Relaxed point defects in C5Si4N15Zr16 (P3m1)

Each is one defect in a periodic cell, named by the atoms that it adds and removes. Nearby atoms may have rearranged, and its site needn't be the most stable one. Unless it was free, the lattice is the bulk crystal's, which may come from another functional.

Cu in place of one Zr atom (C35CuN105Si28Zr111), relaxed in r2SCAN:
280
Lattice="-8.0009 -2.7716 0 6.4007 -5.5432 0 0 0 53.3758" pbc="T T T"
C 0.001 -5.505 0.028
C -4.768 -2.791 0.028
C -1.6 -2.772 0.002
C -0.033 -0.019 0.028
Si -1.561 -6.49 0.626
Si 1.561 -6.49 0.626
Si -6.401 -3.65 0.626
Si 3.2 -3.695 0.636
Si -3.197 -3.695 0.675
Si -0.002 -3.692 0.675
Si -1.602 -0.927 0.675
C -1.599 -6.468 2.524
C 1.599 -6.467 2.524
C -6.4 -3.694 2.524
C 3.2 -3.695 2.524
C -3.186 -3.706 2.553
C 0.002 -3.678 2.553
C -1.617 -0.931 2.553
Si -3.193 -5.55 3.143
Si 0 -5.542 3.138
Si 3.191 -5.546 3.143
Si -4.799 -2.773 3.138
Si 1.603 -2.762 3.143
Si -0.001 -0.001 3.138
Si -1.6 -2.772 3.162
C -3.2 -5.548 5.026
C 0 -5.543 5.023
C 3.196 -5.541 5.026
C -4.8 -2.772 5.023
C -1.6 -2.772 5.038
C 1.604 -2.769 5.026
C 0 0 5.023
Si 0 -7.391 5.64
Si -4.799 -4.619 5.642
Si -1.6 -4.621 5.645
Si 1.599 -4.618 5.642
Si 4.799 -4.621 5.642
Si -3.202 -1.847 5.645
Si 0.002 -1.847 5.645
C 0 -7.391 7.527
C -4.799 -4.619 7.528
C -1.6 -4.621 7.529
C 1.599 -4.618 7.528
C 4.8 -4.621 7.528
C -3.202 -1.847 7.529
C 0.001 -1.847 7.529
Si -1.6 -6.468 8.136
Si 1.599 -6.466 8.136
Si -6.4 -3.695 8.136
Si -3.2 -3.695 8.136
Si 0 -3.695 8.136
Si 3.2 -3.695 8.135
Si -1.6 -0.924 8.136
N -1.6 -6.468 9.874
N 1.6 -6.467 9.874
N -6.4 -3.695 9.874
N -3.2 -3.695 9.874
N 0 -3.695 9.874
N 3.2 -3.695 9.873
N -1.6 -0.924 9.874
Zr -3.2 -5.543 11.051
Zr 0 -5.543 11.052
Zr 3.2 -5.543 11.051
Zr -4.8 -2.771 11.052
Zr -1.6 -2.772 11.052
Zr 1.6 -2.772 11.051
Zr 0 0 11.052
N 0 -7.391 12.325
N -4.8 -4.619 12.324
N -1.6 -4.619 12.325
N 1.6 -4.619 12.324
N 4.8 -4.619 12.324
N -3.2 -1.848 12.325
N 0 -1.848 12.325
Zr -1.6 -6.467 13.736
Zr 1.6 -6.467 13.736
Zr -6.401 -3.695 13.736
Zr -3.2 -3.695 13.736
Zr 0 -3.695 13.736
Zr 3.2 -3.695 13.736
Zr -1.6 -0.924 13.736
N 0 -7.391 15.172
N -4.801 -4.619 15.172
N -1.6 -4.619 15.172
N 1.6 -4.619 15.172
N 4.801 -4.619 15.172
N -3.2 -1.848 15.172
N 0 -1.848 15.172
Zr -3.2 -5.543 16.453
Zr 0 -5.543 16.453
Zr 3.2 -5.543 16.453
Zr -4.801 -2.772 16.453
Zr -1.6 -2.772 16.453
Zr 1.6 -2.772 16.453
Zr 0 0 16.453
N -1.6 -6.467 17.73
N 1.6 -6.467 17.73
N -6.401 -3.695 17.73
N -3.2 -3.695 17.73
N 0 -3.695 17.73
N 3.2 -3.695 17.73
N -1.6 -0.924 17.73
Zr 0 -7.391 19.152
Zr -4.801 -4.619 19.152
Zr -1.6 -4.619 19.152
Zr 1.6 -4.619 19.152
Zr 4.801 -4.619 19.152
Zr -3.2 -1.848 19.152
Zr 0 -1.848 19.152
N -1.6 -6.467 20.578
N 1.6 -6.467 20.578
N -6.401 -3.695 20.578
N -3.2 -3.695 20.578
N 0 -3.695 20.578
N 3.2 -3.695 20.578
N -1.6 -0.924 20.578
Zr -3.2 -5.543 21.863
Zr 0 -5.543 21.863
Zr 3.2 -5.543 21.863
Zr -4.801 -2.772 21.863
Zr -1.6 -2.772 21.863
Zr 1.6 -2.772 21.863
Zr 0 0 21.863
N 0 -7.391 23.142
N -4.8 -4.619 23.142
N -1.6 -4.619 23.142
N 1.6 -4.619 23.142
N 4.8 -4.619 23.142
N -3.2 -1.848 23.142
N 0 -1.848 23.142
Zr -1.6 -6.467 24.564
Zr 1.6 -6.467 24.564
Zr -6.401 -3.695 24.564
Zr -3.2 -3.695 24.564
Zr 0 -3.695 24.564
Zr 3.2 -3.695 24.564
Zr -1.6 -0.924 24.564
N 0 -7.391 25.988
N -4.801 -4.619 25.988
N -1.6 -4.619 25.988
N 1.6 -4.619 25.988
N 4.801 -4.619 25.988
N -3.2 -1.848 25.988
N 0 -1.848 25.988
Zr -3.2 -5.543 27.274
Zr 0 -5.543 27.274
Zr 3.2 -5.543 27.274
Zr -4.8 -2.772 27.274
Zr -1.6 -2.772 27.274
Zr 1.6 -2.772 27.274
Zr 0 0 27.274
N -1.6 -6.467 28.552
N 1.6 -6.467 28.552
N -6.401 -3.695 28.552
N -3.2 -3.695 28.552
N 0 -3.695 28.552
N 3.2 -3.695 28.552
N -1.6 -0.924 28.552
Zr 0 -7.391 29.975
Zr -4.801 -4.619 29.975
Zr -1.6 -4.619 29.975
Zr 1.6 -4.619 29.975
Zr 4.801 -4.619 29.975
Zr -3.2 -1.848 29.975
Zr 0 -1.848 29.975
N -1.6 -6.467 31.399
N 1.6 -6.467 31.399
N -6.401 -3.696 31.399
N -3.2 -3.695 31.399
N 0 -3.695 31.399
N 3.2 -3.695 31.4
N -1.6 -0.924 31.399
Zr -3.2 -5.543 32.686
Zr 0 -5.543 32.686
Zr 3.2 -5.543 32.686
Zr -4.8 -2.772 32.686
Zr -1.6 -2.772 32.686
Zr 1.6 -2.772 32.686
Zr 0 0 32.686
N 0 -7.391 33.962
N -4.8 -4.619 33.962
N -1.6 -4.619 33.962
N 1.6 -4.619 33.962
N 4.8 -4.619 33.962
N -3.2 -1.848 33.962
N 0 -1.848 33.962
Zr -1.6 -6.467 35.384
Zr 1.6 -6.467 35.384
Zr -6.401 -3.695 35.384
Zr -3.2 -3.695 35.384
Zr 0 -3.695 35.384
Zr 3.2 -3.695 35.384
Zr -1.6 -0.924 35.384
N 0 -7.391 36.809
N -4.8 -4.619 36.81
N -1.6 -4.619 36.809
N 1.6 -4.619 36.81
N 4.801 -4.619 36.81
N -3.2 -1.848 36.809
N 0 -1.848 36.809
Zr -3.2 -5.543 38.101
Zr 0 -5.543 38.1
Zr 3.2 -5.543 38.101
Zr -4.8 -2.771 38.1
Zr -1.6 -2.772 38.102
Zr 1.6 -2.772 38.101
Zr 0 0 38.1
N -1.6 -6.467 39.373
N 1.6 -6.467 39.373
N -6.401 -3.695 39.373
N -3.201 -3.696 39.373
N 0 -3.696 39.373
N 3.2 -3.695 39.373
N -1.6 -0.923 39.373
Zr 0 -7.391 40.794
Zr -4.801 -4.62 40.793
Zr -1.6 -4.62 40.792
Zr 1.601 -4.619 40.793
Zr 4.8 -4.619 40.793
Zr -3.201 -1.848 40.792
Zr 0 -1.847 40.792
N -1.6 -6.467 42.216
N 1.6 -6.467 42.216
N -6.401 -3.696 42.216
N -3.2 -3.695 42.216
N 0 -3.695 42.216
N 3.2 -3.695 42.217
N -1.6 -0.924 42.216
Zr -3.2 -5.541 43.519
Zr 0 -5.543 43.518
Zr 3.201 -5.545 43.519
Zr -4.801 -2.772 43.518
Zr -1.6 -2.772 43.516
Zr 1.598 -2.772 43.519
Zr 0 0 43.518
N 0 -7.391 44.778
N -4.8 -4.62 44.784
N -1.601 -4.622 44.782
N 1.6 -4.618 44.784
N 4.8 -4.62 44.784
N -3.202 -1.846 44.782
N 0.002 -1.847 44.782
Zr -1.6 -6.47 46.208
Zr 1.598 -6.466 46.208
Zr -6.398 -3.694 46.208
Zr -3.193 -3.694 46.203
Zr -0.005 -3.69 46.203
Zr 3.2 -3.695 46.209
Zr -1.602 -0.931 46.203
N 0 -7.391 47.584
N -4.797 -4.617 47.6
N -1.601 -4.62 47.594
N 1.597 -4.617 47.6
N 4.801 -4.623 47.6
N -3.201 -1.846 47.594
N 0.002 -1.848 47.594
Zr -3.206 -5.534 48.947
Zr -0.002 -5.537 48.942
Zr 3.211 -5.543 48.947
Zr -4.794 -2.773 48.942
Zr 1.595 -2.781 48.947
Zr -0.004 -0.005 48.942
Zr -1.6 -2.772 48.979
C 1.636 -6.452 50.294
C -1.631 -6.444 50.294
C -6.405 -3.734 50.294
C -3.205 -3.693 50.324
C 0 -3.701 50.324
C 3.2 -3.695 50.339
C -1.595 -0.921 50.324
Cu 0 -7.391 51.034
Zr -1.592 -4.665 51.618
Zr 1.58 -4.661 51.611
Zr -4.826 -4.581 51.611
Zr 4.847 -4.616 51.611
Zr -3.244 -1.832 51.618
Zr 0.035 -1.818 51.618
C -3.194 -5.544 53.357
C 3.196 -5.548 53.357
C 1.598 -2.765 53.357

Cu in place of one Si atom (C35CuN105Si27Zr112), relaxed in r2SCAN:
280
Lattice="-8.0009 -2.7716 0 6.4007 -5.5432 0 0 0 53.3758" pbc="T T T"
Cu -1.6 -6.468 0.557
Si 1.593 -6.432 0.634
Si -6.431 -3.696 0.632
Si -3.226 -3.721 0.634
Si 0.017 -3.722 0.631
Si 3.216 -3.669 0.632
Si -1.564 -0.935 0.634
C 1.599 -6.462 2.509
C -6.404 -3.693 2.509
C -3.202 -3.7 2.509
C 0.001 -3.7 2.508
C 3.205 -3.693 2.509
C -1.594 -0.925 2.509
C -1.599 -6.467 2.59
Si -1.599 -8.271 3.117
Si -3.161 -5.565 3.117
Si -0.037 -5.565 3.116
Si 3.202 -5.542 3.112
Si -4.802 -2.772 3.112
Si -1.598 -2.773 3.112
Si 1.601 -2.771 3.117
C -3.21 -5.537 5.014
C 0.011 -5.537 5.013
C 3.204 -5.542 5
C -4.801 -2.77 5
C -1.599 -2.774 5
C 1.601 -2.771 5.003
C 0.001 -0.011 5.014
Si -0.002 -7.388 5.617
Si -4.799 -4.619 5.619
Si -1.599 -4.623 5.617
Si 1.601 -4.62 5.619
Si 4.805 -4.617 5.617
Si -3.199 -1.848 5.612
Si 0.001 -1.847 5.619
C 0.002 -7.391 7.511
C -4.803 -4.616 7.512
C -1.599 -4.618 7.511
C 1.605 -4.617 7.511
C 4.801 -4.619 7.511
C 0.001 -1.851 7.511
C -3.199 -1.847 7.506
Si -1.599 -6.467 8.113
Si 1.602 -6.466 8.112
Si -6.401 -3.695 8.114
Si -3.2 -3.695 8.112
Si 0.002 -3.696 8.114
Si 3.202 -3.694 8.114
Si -1.599 -0.924 8.112
N -1.598 -6.466 9.858
N 1.602 -6.467 9.857
N -6.4 -3.695 9.859
N -3.199 -3.694 9.857
N 0.002 -3.696 9.859
N 3.203 -3.694 9.859
N -1.599 -0.924 9.857
Zr -3.199 -5.542 11.031
Zr 0.002 -5.543 11.031
Zr 3.202 -5.542 11.03
Zr -8 -2.771 11.031
Zr -4.799 -2.771 11.03
Zr -1.599 -2.771 11.03
Zr 1.602 -2.771 11.031
N 0.001 -7.39 12.31
N -4.799 -4.618 12.31
N -1.598 -4.619 12.31
N 1.602 -4.619 12.31
N 4.802 -4.618 12.31
N -3.199 -1.847 12.31
N 0.001 -1.847 12.31
Zr -1.599 -6.466 13.724
Zr 1.602 -6.466 13.724
Zr -6.399 -3.695 13.724
Zr -3.199 -3.695 13.724
Zr 0.002 -3.695 13.724
Zr 3.202 -3.695 13.724
Zr -1.599 -0.923 13.724
N 0.002 -7.39 15.161
N -4.799 -4.618 15.161
N -1.599 -4.618 15.162
N 1.602 -4.618 15.162
N 4.802 -4.618 15.161
N -3.199 -1.847 15.162
N 0.002 -1.847 15.161
Zr -3.199 -5.542 16.44
Zr 0.002 -5.542 16.44
Zr 3.202 -5.542 16.44
Zr -7.999 -2.771 16.44
Zr -4.799 -2.771 16.44
Zr -1.599 -2.771 16.44
Zr 1.602 -2.771 16.44
N -1.598 -6.466 17.72
N 1.602 -6.466 17.72
N -6.399 -3.695 17.72
N -3.199 -3.695 17.72
N 0.002 -3.695 17.72
N 3.202 -3.695 17.72
N -1.599 -0.923 17.721
Zr 0.001 -7.39 19.145
Zr -4.799 -4.618 19.144
Zr -1.599 -4.618 19.145
Zr 1.602 -4.618 19.145
Zr 4.802 -4.618 19.144
Zr -3.199 -1.847 19.145
Zr 0.001 -1.847 19.145
N -1.599 -6.466 20.572
N 1.601 -6.466 20.572
N -6.399 -3.695 20.572
N -3.199 -3.694 20.572
N 0.001 -3.694 20.572
N 3.202 -3.694 20.572
N -1.599 -0.923 20.572
Zr -3.199 -5.542 21.858
Zr 0.001 -5.542 21.858
Zr 3.202 -5.542 21.858
Zr -8 -2.771 21.858
Zr -4.799 -2.771 21.858
Zr -1.599 -2.771 21.858
Zr 1.601 -2.771 21.858
N 0.001 -7.39 23.138
N -4.799 -4.618 23.138
N -1.599 -4.618 23.138
N 1.601 -4.618 23.138
N 4.802 -4.618 23.138
N -3.199 -1.847 23.138
N 0.001 -1.847 23.138
Zr -1.599 -6.466 24.562
Zr 1.601 -6.466 24.562
Zr -6.4 -3.694 24.562
Zr -3.199 -3.694 24.562
Zr 0.001 -3.694 24.562
Zr 3.201 -3.694 24.562
Zr -1.599 -0.923 24.562
N 0.001 -7.39 25.988
N -4.8 -4.618 25.988
N -1.599 -4.618 25.988
N 1.601 -4.618 25.988
N 4.801 -4.618 25.988
N -3.199 -1.846 25.988
N 0.001 -1.847 25.988
Zr -1.599 -8.313 27.275
Zr -3.199 -5.542 27.275
Zr 0.001 -5.542 27.275
Zr 3.201 -5.542 27.274
Zr -4.8 -2.77 27.274
Zr -1.599 -2.77 27.275
Zr 1.601 -2.77 27.274
N -1.599 -6.466 28.554
N 1.601 -6.466 28.554
N -6.4 -3.694 28.554
N -3.199 -3.694 28.554
N 0.001 -3.694 28.554
N 3.201 -3.694 28.554
N -1.599 -0.923 28.554
Zr 0.001 -7.39 29.978
Zr -4.8 -4.618 29.979
Zr -1.6 -4.618 29.978
Zr 1.601 -4.618 29.979
Zr 4.801 -4.618 29.978
Zr -3.2 -1.846 29.978
Zr 0.001 -1.846 29.979
N -1.6 -6.466 31.405
N 1.601 -6.466 31.405
N -6.4 -3.694 31.405
N -3.2 -3.694 31.405
N 0 -3.694 31.405
N 3.201 -3.694 31.405
N -1.6 -0.923 31.405
Zr -1.6 -8.314 32.693
Zr -3.2 -5.542 32.693
Zr 0.001 -5.542 32.693
Zr 3.201 -5.542 32.693
Zr -4.8 -2.77 32.693
Zr -1.6 -2.77 32.693
Zr 1.601 -2.77 32.694
N 0.001 -7.39 33.97
N -4.8 -4.618 33.97
N -1.6 -4.618 33.97
N 1.601 -4.618 33.97
N 4.801 -4.618 33.97
N -3.2 -1.847 33.97
N 0.001 -1.847 33.97
Zr -1.6 -6.466 35.393
Zr 1.6 -6.466 35.394
Zr -6.4 -3.694 35.393
Zr -3.2 -3.695 35.393
Zr 0 -3.694 35.393
Zr 3.201 -3.694 35.393
Zr -1.6 -0.923 35.393
N 0 -7.39 36.821
N -4.8 -4.618 36.821
N -1.6 -4.618 36.821
N 1.6 -4.618 36.821
N 4.801 -4.618 36.821
N -3.2 -1.847 36.821
N 0 -1.847 36.821
Zr -3.2 -5.542 38.114
Zr 0 -5.543 38.114
Zr 3.201 -5.542 38.114
Zr 6.401 -5.542 38.114
Zr -4.8 -2.771 38.114
Zr -1.6 -2.771 38.114
Zr 1.6 -2.771 38.114
N -1.6 -6.466 39.387
N 1.6 -6.466 39.387
N -6.4 -3.695 39.387
N -3.2 -3.695 39.387
N 0 -3.695 39.387
N 3.2 -3.695 39.387
N -1.6 -0.923 39.387
Zr 0 -7.391 40.808
Zr -4.8 -4.619 40.808
Zr -1.6 -4.619 40.808
Zr 1.6 -4.619 40.808
Zr 4.8 -4.619 40.808
Zr -3.2 -1.847 40.808
Zr 0 -1.847 40.808
N -1.6 -6.467 42.232
N 1.6 -6.467 42.233
N -6.4 -3.695 42.234
N -3.2 -3.695 42.233
N 0 -3.695 42.233
N 3.201 -3.696 42.233
N -1.6 -0.924 42.233
Zr -1.6 -8.313 43.538
Zr -3.199 -5.543 43.538
Zr 0 -5.544 43.538
Zr 3.2 -5.543 43.537
Zr -4.8 -2.771 43.538
Zr -1.6 -2.771 43.537
Zr 1.6 -2.772 43.536
N 0.001 -7.39 44.803
N -4.801 -4.62 44.802
N -1.601 -4.619 44.803
N 1.601 -4.618 44.802
N 4.801 -4.62 44.803
N -3.2 -1.847 44.805
N 0.001 -1.849 44.802
Zr -1.6 -6.467 46.229
Zr 1.6 -6.467 46.229
Zr -6.4 -3.695 46.228
Zr -3.2 -3.696 46.229
Zr 0 -3.695 46.227
Zr 3.201 -3.697 46.228
Zr -1.6 -0.924 46.228
N -0.001 -7.391 47.616
N -4.8 -4.619 47.616
N -1.598 -4.622 47.616
N 1.601 -4.621 47.616
N 4.802 -4.618 47.616
N -3.2 -1.848 47.623
N -0.001 -1.849 47.616
Zr 0.002 -5.551 48.983
Zr -3.194 -5.538 48.983
Zr 3.211 -5.541 48.976
Zr 6.394 -5.541 48.983
Zr -4.807 -2.764 48.976
Zr -1.602 -2.782 48.976
Zr 1.601 -2.772 48.954
C -1.6 -6.468 50.343
C 1.602 -6.467 50.337
C -6.413 -3.689 50.33
C -3.201 -3.695 50.338
C 0.002 -3.71 50.33
C 3.213 -3.688 50.33
C -1.6 -0.925 50.337
Zr -4.813 -4.609 51.622
Zr 1.617 -4.614 51.623
Zr -0.002 -1.866 51.623
Zr -3.2 -1.848 51.641
Zr -0.031 -7.37 51.71
Zr -1.603 -4.658 51.71
Zr 4.836 -4.603 51.709
C -3.336 -5.466 53.248
C 0.137 -5.465 53.248
C 0.002 -0.158 53.248
C 3.235 -5.548 53.341
C -1.62 -2.799 53.341
C 1.601 -2.772 53.345
C -4.813 -2.741 53.341

Cu in place of one C atom (C34CuN105Si28Zr112), relaxed in r2SCAN:
280
Lattice="-8.0009 -2.7716 0 6.4007 -5.5432 0 0 0 53.3758" pbc="T T T"
Cu -8 -2.771 0.027
Si 1.556 -6.456 0.648
Si -1.61 -6.26 0.639
Si -6.216 -3.789 0.639
Si -3.2 -3.695 0.647
Si 0.032 -3.661 0.648
Si 3.215 -3.739 0.648
Si -1.773 -1.036 0.639
C 1.58 -6.467 2.532
C -1.602 -6.427 2.537
C -6.364 -3.713 2.537
C -3.2 -3.695 2.535
C 0.01 -3.677 2.532
C 3.212 -3.713 2.532
C -1.633 -0.945 2.537
Si 3.19 -5.553 3.148
Si -0.003 -5.528 3.148
Si 1.615 -2.776 3.148
Si 0.001 0 3.088
Si -3.201 -5.537 3.15
Si -4.794 -2.773 3.15
Si -1.604 -2.775 3.15
C -3.203 -5.542 5.029
C 0.001 -5.537 5.027
C 3.196 -5.545 5.027
C -4.797 -2.769 5.029
C -1.599 -2.775 5.029
C 1.605 -2.774 5.027
C 0.001 0 4.994
Si -0.003 -7.391 5.633
Si -4.8 -4.618 5.646
Si -1.6 -4.619 5.646
Si 1.601 -4.619 5.647
Si 4.803 -4.622 5.633
Si -3.199 -1.848 5.646
Si 0.002 -1.845 5.633
C -0.002 -7.391 7.521
C -4.8 -4.618 7.528
C -1.6 -4.619 7.528
C 1.601 -4.619 7.528
C 4.803 -4.621 7.521
C -3.199 -1.848 7.528
C 0.001 -1.845 7.521
Si -1.6 -6.468 8.133
Si 1.6 -6.467 8.134
Si -6.401 -3.694 8.133
Si -3.2 -3.695 8.137
Si 0.001 -3.694 8.134
Si 3.202 -3.696 8.133
Si -1.599 -0.923 8.133
N -1.6 -6.467 9.87
N 1.6 -6.467 9.87
N -6.4 -3.695 9.87
N -3.2 -3.695 9.873
N 0.001 -3.693 9.87
N 3.202 -3.696 9.87
N -1.599 -0.923 9.87
Zr 0.001 -5.542 11.049
Zr 3.201 -5.543 11.049
Zr -8 -2.771 11.05
Zr 1.601 -2.771 11.049
Zr -3.199 -5.543 11.05
Zr -4.8 -2.771 11.05
Zr -1.599 -2.771 11.05
N 0.001 -7.39 12.322
N -4.8 -4.619 12.322
N -1.599 -4.619 12.322
N 1.601 -4.619 12.322
N 4.801 -4.619 12.322
N -3.2 -1.847 12.322
N 0.001 -1.847 12.322
Zr -1.599 -6.467 13.733
Zr 1.601 -6.466 13.733
Zr -6.4 -3.695 13.733
Zr -3.199 -3.695 13.733
Zr 0.001 -3.695 13.733
Zr 3.201 -3.695 13.733
Zr -1.599 -0.923 13.733
N 0.001 -7.39 15.17
N -4.8 -4.619 15.17
N -1.599 -4.619 15.17
N 1.601 -4.619 15.17
N 4.802 -4.619 15.17
N -3.199 -1.847 15.17
N 0.001 -1.847 15.17
Zr -3.199 -5.543 16.451
Zr 0.001 -5.543 16.451
Zr 3.201 -5.543 16.451
Zr -8 -2.771 16.451
Zr -4.799 -2.771 16.451
Zr -1.599 -2.771 16.451
Zr 1.601 -2.771 16.451
N -1.599 -6.466 17.728
N 1.601 -6.467 17.728
N -6.4 -3.695 17.728
N -3.199 -3.695 17.728
N 0.001 -3.695 17.728
N 3.201 -3.695 17.728
N -1.599 -0.923 17.728
Zr 0.001 -7.39 19.15
Zr -4.799 -4.619 19.15
Zr -1.599 -4.619 19.15
Zr 1.601 -4.619 19.15
Zr 4.802 -4.619 19.15
Zr -3.199 -1.847 19.15
Zr 0.001 -1.847 19.15
N -1.599 -6.466 20.576
N 1.601 -6.466 20.576
N -6.4 -3.695 20.576
N -3.199 -3.695 20.576
N 0.001 -3.695 20.576
N 3.201 -3.695 20.576
N -1.599 -0.923 20.576
Zr -3.199 -5.543 21.862
Zr 0.001 -5.543 21.861
Zr 3.201 -5.543 21.861
Zr -8 -2.771 21.862
Zr -4.799 -2.771 21.862
Zr -1.599 -2.771 21.862
Zr 1.601 -2.771 21.861
N 0.001 -7.39 23.14
N -4.799 -4.619 23.14
N -1.599 -4.619 23.14
N 1.601 -4.619 23.14
N 4.802 -4.619 23.14
N -3.199 -1.847 23.14
N 0.001 -1.847 23.14
Zr -1.599 -6.466 24.562
Zr 1.601 -6.466 24.562
Zr -6.4 -3.695 24.562
Zr -3.199 -3.695 24.562
Zr 0.001 -3.695 24.562
Zr 3.201 -3.695 24.562
Zr -1.599 -0.923 24.562
N 0.001 -7.39 25.987
N -4.799 -4.619 25.987
N -1.599 -4.619 25.987
N 1.601 -4.619 25.987
N 4.802 -4.619 25.987
N -3.199 -1.847 25.987
N 0.001 -1.847 25.987
Zr -3.199 -5.543 27.273
Zr 0.001 -5.543 27.273
Zr 3.201 -5.543 27.273
Zr -8 -2.771 27.273
Zr -4.799 -2.771 27.273
Zr -1.599 -2.771 27.273
Zr 1.601 -2.771 27.273
N -1.599 -6.466 28.551
N 1.601 -6.466 28.551
N -6.4 -3.695 28.551
N -3.199 -3.695 28.551
N 0.001 -3.695 28.551
N 3.201 -3.695 28.551
N -1.599 -0.923 28.551
Zr 0.001 -7.39 29.973
Zr -4.799 -4.619 29.973
Zr -1.599 -4.619 29.973
Zr 1.601 -4.619 29.973
Zr 4.802 -4.619 29.973
Zr -3.199 -1.847 29.973
Zr 0.001 -1.847 29.973
N -1.599 -6.466 31.398
N 1.601 -6.466 31.398
N -6.4 -3.695 31.398
N -3.199 -3.695 31.398
N 0.001 -3.695 31.398
N 3.201 -3.695 31.398
N -1.599 -0.923 31.398
Zr -3.199 -5.543 32.686
Zr 0.001 -5.543 32.686
Zr 3.201 -5.542 32.686
Zr -8 -2.771 32.686
Zr -4.799 -2.771 32.686
Zr -1.599 -2.771 32.686
Zr 1.601 -2.771 32.686
N 0.001 -7.39 33.961
N -4.799 -4.619 33.961
N -1.599 -4.619 33.961
N 1.601 -4.619 33.961
N 4.801 -4.619 33.961
N -3.199 -1.847 33.961
N 0.001 -1.847 33.961
Zr -1.599 -6.467 35.382
Zr 1.601 -6.466 35.382
Zr -6.4 -3.695 35.382
Zr -3.199 -3.695 35.382
Zr 0.001 -3.695 35.382
Zr 3.201 -3.695 35.382
Zr -1.599 -0.923 35.382
N 0.001 -7.39 36.808
N -4.799 -4.619 36.807
N -1.599 -4.619 36.807
N 1.601 -4.619 36.808
N 4.802 -4.619 36.808
N -3.199 -1.847 36.807
N 0.001 -1.847 36.808
Zr -3.199 -5.543 38.101
Zr 0.001 -5.542 38.101
Zr 3.201 -5.543 38.101
Zr -8 -2.771 38.102
Zr -4.8 -2.771 38.101
Zr -1.599 -2.771 38.101
Zr 1.601 -2.771 38.101
N -1.599 -6.466 39.372
N 1.601 -6.466 39.372
N -6.4 -3.695 39.372
N -3.199 -3.695 39.372
N 0.001 -3.695 39.372
N 3.201 -3.695 39.372
N -1.599 -0.923 39.372
Zr 0.001 -7.39 40.791
Zr -4.8 -4.619 40.791
Zr -1.599 -4.619 40.791
Zr 1.601 -4.619 40.791
Zr 4.801 -4.619 40.791
Zr -3.199 -1.847 40.791
Zr 0.001 -1.847 40.791
N -1.6 -6.466 42.212
N 1.601 -6.467 42.212
N -6.4 -3.695 42.212
N -3.199 -3.695 42.212
N 0.001 -3.695 42.212
N 3.201 -3.695 42.212
N -1.599 -0.924 42.212
Zr -3.199 -5.543 43.519
Zr 0 -5.543 43.52
Zr 3.202 -5.543 43.52
Zr -8 -2.771 43.52
Zr -4.8 -2.771 43.519
Zr -1.599 -2.77 43.519
Zr 1.601 -2.77 43.52
N 0.001 -7.389 44.78
N -4.799 -4.618 44.78
N -1.6 -4.619 44.78
N 1.601 -4.619 44.783
N 4.8 -4.619 44.78
N -3.199 -1.848 44.78
N 0.002 -1.848 44.78
Zr -1.603 -6.468 46.204
Zr 1.602 -6.466 46.203
Zr -6.399 -3.691 46.204
Zr -3.2 -3.695 46.2
Zr 0 -3.696 46.203
Zr 3.2 -3.694 46.203
Zr -1.597 -0.926 46.204
N -0.002 -7.39 47.592
N -4.8 -4.62 47.585
N -1.598 -4.618 47.585
N 1.601 -4.619 47.59
N 4.803 -4.622 47.592
N -3.2 -1.847 47.585
N 0.003 -1.845 47.592
Zr -0.003 -5.552 48.951
Zr -3.191 -5.546 48.958
Zr 3.211 -5.542 48.951
Zr -8 -2.771 48.983
Zr -4.807 -2.777 48.957
Zr -1.601 -2.762 48.958
Zr 1.595 -2.763 48.951
C -1.597 -6.459 50.315
C 1.603 -6.461 50.311
C -6.395 -3.701 50.315
C -3.2 -3.695 50.298
C 0.004 -3.699 50.311
C 3.196 -3.696 50.311
C -1.607 -0.925 50.315
Zr -4.789 -4.623 51.604
Zr -1.601 -4.607 51.604
Zr 1.601 -4.619 51.617
Zr -3.209 -1.855 51.604
Zr 0.011 -7.382 51.659
Zr 4.789 -4.614 51.659
Zr 0.003 -1.861 51.659
C 3.111 -5.579 53.357
C -3.255 -5.477 53.354
C 0.015 -5.447 53.357
C -1.628 -2.852 53.354
C -4.716 -2.756 53.354
C 1.677 -2.832 53.357
